Relaxed surfaces of Mn2NbSn (Fm-3m)

Miller indices refer to the conventional cell with roughly a = 6.4 Å. A slab's termination, or an adsorbate's site, needn't be the most stable one. Unless it was free, the lattice is the bulk crystal's, which may come from another functional.

A (110) slab (10 Mn, 5 Nb and 5 Sn atoms, net moment 29.6 μB), relaxed in r2SCAN:
20
Lattice="4.5435 0 0 0 6.4255 0 0 0 23.867" pbc="T T F"
Sn 0 0 7.298
Mn 2.272 1.715 7.345
Mn 2.272 4.71 7.345
Nb 0 3.213 7.497
Nb 2.272 0 9.63
Mn 0 1.61 9.64
Mn 0 4.815 9.64
Sn 2.272 3.213 9.739
Sn 0 0 11.933
Mn 2.272 1.541 11.933
Nb 0 3.213 11.933
Mn 2.272 4.885 11.933
Sn 2.272 3.213 14.128
Nb 2.272 0 14.237
Mn 0 1.61 14.227
Mn 0 4.815 14.227
Nb 0 3.213 16.37
Mn 2.272 1.715 16.522
Mn 2.272 4.71 16.522
Sn 0 0 16.569

A (100) slab (8 Mn, 4 Nb and 4 Sn atoms, net moment 23.2 μB), relaxed in r2SCAN with the first 8 atoms held:
16
Lattice="4.5435 0 0 0 4.5435 0 0 0 26.0246" pbc="T T F"
Mn 2.272 0 10.603
Mn 0 2.272 10.603
Sn 0 0 12.209
Nb 2.272 2.272 12.209
Mn 2.272 0 13.815
Mn 0 2.272 13.815
Nb 0 0 15.422
Sn 2.272 2.272 15.422
Mn 2.272 0 7.343
Mn 0 2.272 7.343
Nb 0 0 8.982
Sn 2.272 2.272 8.969
Mn 2.272 0 17.069
Mn 0 2.272 17.069
Nb 2.272 2.272 18.542
Sn 0 0 18.693

A (210) slab (32 Mn, 16 Nb and 16 Sn atoms, net moment 93.7 μB), relaxed in r2SCAN:
64
Lattice="6.4255 0 0 0 14.3678 0 0 0 26.2742" pbc="T T F"
Mn 1.619 2.248 7.448
Mn 4.807 2.248 7.448
Sn 0 14.35 8.004
Sn 3.213 7.232 8.141
Nb 3.213 0.1 8.185
Nb 0 7.284 8.295
Mn 1.458 5.079 8.706
Mn 4.968 5.079 8.706
Mn 1.749 12.211 8.756
Mn 4.677 12.211 8.756
Sn 0 10.081 9.4
Nb 3.213 9.995 9.506
Nb 0 2.875 9.589
Sn 3.213 3.011 9.606
Mn 1.652 0.719 10.205
Mn 4.773 0.719 10.205
Mn 1.577 7.911 10.318
Mn 4.848 7.911 10.318
Nb 0 12.935 10.908
Sn 0 5.744 11.032
Nb 3.213 5.747 11.008
Sn 3.213 12.944 11.033
Mn 1.622 10.747 11.589
Mn 4.804 10.747 11.589
Mn 1.596 3.618 11.772
Mn 4.829 3.618 11.772
Sn 0 1.42 12.357
Nb 3.213 1.437 12.389
Nb 0 8.641 12.455
Sn 3.213 8.646 12.501
Mn 1.648 6.474 13.135
Mn 4.778 6.474 13.135
Mn 1.565 13.641 13.14
Mn 4.861 13.641 13.14
Sn 0 11.469 13.773
Nb 3.213 11.474 13.819
Nb 0 4.31 13.885
Sn 3.213 4.327 13.917
Mn 1.617 2.129 14.502
Mn 4.809 2.129 14.502
Mn 1.591 9.368 14.686
Mn 4.834 9.368 14.686
Sn 3.213 0.003 15.243
Sn 0 7.171 15.241
Nb 0 0 15.267
Nb 3.213 7.18 15.366
Mn 1.635 12.204 15.956
Mn 4.79 12.204 15.956
Mn 1.56 5.028 16.069
Mn 4.865 5.028 16.069
Sn 0 2.736 16.668
Nb 3.213 2.872 16.686
Nb 0 10.12 16.768
Sn 3.213 10.033 16.874
Mn 1.464 7.904 17.519
Mn 4.961 7.904 17.519
Mn 1.755 0.668 17.569
Mn 4.67 0.668 17.569
Nb 3.213 12.831 17.979
Nb 0 5.647 18.089
Sn 0 12.882 18.133
Sn 3.213 5.765 18.27
Mn 1.594 3.499 18.826
Mn 4.831 3.499 18.826

A (331) slab (28 Mn, 14 Nb and 14 Sn atoms, net moment 81.8 μB), relaxed in r2SCAN:
56
Lattice="9.087 0 0 2.2717 9.9023 0 0 0 25.0987" pbc="T T F"
Sn 2.28 9.749 7.551
Mn 4.645 8.269 7.79
Mn 9.002 8.253 7.791
Nb 6.824 6.666 8.278
Nb 2.276 6.802 8.316
Mn 4.53 5.293 8.416
Mn 9.104 5.263 8.456
Sn 6.781 3.594 8.78
Sn 2.301 3.669 8.87
Mn 4.534 1.908 9.064
Mn 9.096 2.129 9.072
Nb 2.198 0.532 9.62
Nb 6.887 0.528 9.594
Mn 6.817 9.018 9.558
Mn 2.276 8.743 10.15
Sn 4.611 7.318 10.413
Sn 9.025 7.315 10.421
Mn 6.817 5.67 10.701
Mn 2.277 5.779 10.781
Nb 4.551 4.139 11.044
Nb 9.086 4.155 11.066
Mn 6.791 2.576 11.44
Mn 2.299 2.636 11.533
Sn 4.537 0.983 11.718
Sn 9.094 1.1 11.795
Mn 4.499 9.443 12.185
Mn 9.13 9.447 12.169
Nb 6.815 7.836 12.48
Nb 2.272 7.8 12.618
Mn 4.588 6.193 12.914
Mn 9.044 6.189 12.93
Sn 6.808 4.633 13.304
Sn 2.279 4.75 13.381
Mn 4.516 3.097 13.565
Mn 9.111 3.156 13.659
Nb 6.816 1.578 14.032
Nb 2.264 1.594 14.054
Mn 6.81 9.856 14.318
Mn 9.085 0.063 14.397
Sn 4.475 8.318 14.686
Sn 9.149 8.32 14.678
Mn 6.811 6.892 14.949
Nb 4.617 5.2 15.479
Nb 9.015 5.205 15.505
Mn 2.27 6.617 15.541
Mn 6.806 3.604 16.027
Mn 2.282 3.825 16.035
Sn 4.515 2.064 16.228
Sn 9.121 2.139 16.319
Mn 6.798 0.47 16.643
Mn 2.285 0.44 16.683
Nb 6.811 8.834 16.783
Nb 2.263 8.969 16.821
Mn 4.442 7.366 17.309
Mn 9.172 7.382 17.307
Sn 6.807 5.886 17.547
